Relaxed point defects in AgCd2ScSe2S2 (Cm)

Each is one defect in a periodic cell, named by the atoms that it adds and removes. Nearby atoms may have rearranged, and its site needn't be the most stable one. Unless it was free, the lattice is the bulk crystal's, which may come from another functional.

One Se vacancy (Ag8Cd16S16Sc8Se15), relaxed in r2SCAN+rVV10:
63
Lattice="3.2238 8.584 -6.4457 3.2238 -8.584 -6.4457 -5.3518 0 -19.3693" pbc="T T T"
S -0.58 -4.248 -27.813
S -0.611 0 -27.836
S -0.58 4.249 -27.813
Cd 1.643 0 -26.537
S -2.26 -6.586 -24.659
S -2.26 6.587 -24.659
S -2.122 -2.204 -24.438
S -2.122 2.205 -24.438
Se 1.454 0 -23.886
Cd 0.102 -2.211 -23.205
Cd 0.102 2.212 -23.205
S -3.951 0 -21.359
Se -0.29 -6.437 -20.779
Se -0.29 6.437 -20.779
Se -0.269 -2.119 -20.631
Se -0.269 2.12 -20.631
Cd -1.691 0 -20.132
Cd -1.555 -4.299 -20.019
Cd -1.555 4.3 -20.019
Ag 2.012 -2.072 -19.199
Ag 2.012 2.073 -19.199
S 2.155 -4.348 -18.031
S 2.155 4.349 -18.031
S 2.382 0 -17.782
Se -1.803 0 -17.479
Se -1.657 -4.233 -17.356
Se -1.657 4.233 -17.356
Cd -3.289 -2.143 -16.94
Cd -3.289 2.144 -16.94
Sc 0.512 0 -16.268
Sc 0.724 -4.241 -16.1
Cd 4.353 0 -16.088
Sc 0.724 4.242 -16.1
S 0.466 -6.436 -14.877
S 0.706 -2.027 -14.852
S 0.706 2.027 -14.852
S 0.466 6.437 -14.877
Cd 3.119 -1.666 -13.75
Cd 3.119 1.667 -13.75
Ag 5.453 0 -13.36
Ag -1.165 -2.099 -13.027
Ag -1.165 2.099 -13.027
S -1.1 0 -11.547
Se 2.585 -2.071 -11.103
Se 2.585 2.072 -11.103
Se 2.483 -6.497 -10.822
Se 2.483 6.498 -10.822
Cd 1.158 -4.212 -10.385
Cd 1.158 4.213 -10.385
Cd 1.087 0 -10.298
Sc 4.857 -2.12 -9.796
Sc 4.857 2.12 -9.796
Sc -2.689 0 -9.742
Se 0.607 -4.381 -7.821
Se 0.607 4.381 -7.821
Se 0.79 0 -7.712
Cd -0.57 -2.132 -7.045
Cd -0.57 2.133 -7.045
Ag 2.94 -4.304 -6.475
Ag 2.94 4.304 -6.475
Ag 3.093 0 -6.332
Sc 1.627 -2.171 -3.264
Sc 1.627 2.171 -3.264
